Relaxed point defects in MnHfO3 (R3c)

Each is one defect in a periodic cell, named by the atoms that it adds and removes. Nearby atoms may have rearranged, and its site needn't be the most stable one. Unless it was free, the lattice is the bulk crystal's, which may come from another functional.

One O vacancy (Hf16Mn16O47), relaxed in r2SCAN+U:
79
Lattice="5.3896 9.3351 0 0 -18.6701 0 0 6.2234 -9.5793" pbc="T T T"
Hf 0.017 -3.108 -9.573
Hf 2.696 1.548 -9.573
O 1.61 -9.211 -8.58
O 2 -6.129 -8.598
O 4.323 -4.531 -8.596
O 1.792 -3.31 -8.589
O 1.644 0.101 -8.589
O 4.478 1.333 -8.587
O 1.999 3.199 -8.594
O 4.313 4.802 -8.594
O 1.761 6.009 -8.586
O 4.691 7.866 -8.595
O 4.472 10.661 -8.598
Mn 2.897 -1.561 -8.016
Mn 0.003 -6.215 -7.903
Mn 2.699 7.776 -7.895
Mn 5.385 12.433 -7.897
Hf 0.023 -9.316 -7.16
Hf 2.693 -4.659 -7.183
Hf 0.032 -0.025 -7.184
Hf 2.696 4.66 -7.18
O 1.074 -10.758 -6.2
O 0.712 -7.676 -6.198
O 3.777 -6.094 -6.206
O 0.919 -4.886 -6.202
O 3.389 -3.034 -6.181
O 1.064 -1.433 -6.165
O 3.629 -0.234 -6.217
O 0.705 1.641 -6.204
O 3.775 3.234 -6.198
O 0.924 4.447 -6.197
O 3.389 6.309 -6.198
O 3.627 9.108 -6.201
Mn 0 -12.445 -5.511
Mn 2.718 -7.783 -5.506
Mn 2.699 1.546 -5.504
Mn 5.387 6.219 -5.504
Hf 0.004 -6.222 -4.781
Hf 2.691 -1.566 -4.803
Hf 0.007 3.111 -4.791
Hf 2.701 7.779 -4.786
O 1.624 -12.32 -3.801
O 2 -9.244 -3.803
O 4.316 -7.655 -3.81
O 1.779 -6.442 -3.803
O 4.699 -4.58 -3.807
O 1.621 -2.986 -3.792
O 4.47 -1.781 -3.802
O 2.003 0.091 -3.804
O 4.317 1.68 -3.805
O 1.779 2.888 -3.805
O 4.692 4.757 -3.8
O 4.467 7.557 -3.795
Mn 0 -9.346 -3.106
Mn 2.705 -4.667 -3.108
Mn 0.004 -0.004 -3.128
Mn 2.691 4.662 -3.105
Hf 0.004 -12.457 -2.391
Hf 2.7 -7.777 -2.393
Hf 0.002 -3.121 -2.392
Hf 2.696 1.552 -2.392
O 1.067 -13.894 -1.4
O 0.702 -10.805 -1.405
O 3.783 -9.21 -1.411
O 0.926 -7.998 -1.409
O 3.394 -6.115 -1.43
O 1.073 -4.541 -1.395
O 3.62 -3.332 -1.403
O 0.703 -1.463 -1.409
O 3.777 0.13 -1.406
O 0.92 1.338 -1.387
O 3.393 3.199 -1.409
O 3.615 6.001 -1.405
Mn 2.698 -10.893 -0.715
Mn 5.366 -6.255 -0.657
Mn 2.712 -1.56 -0.716
Mn 5.387 3.108 -0.707
Hf 0.015 -0.017 -0.014
Hf 2.693 4.663 0
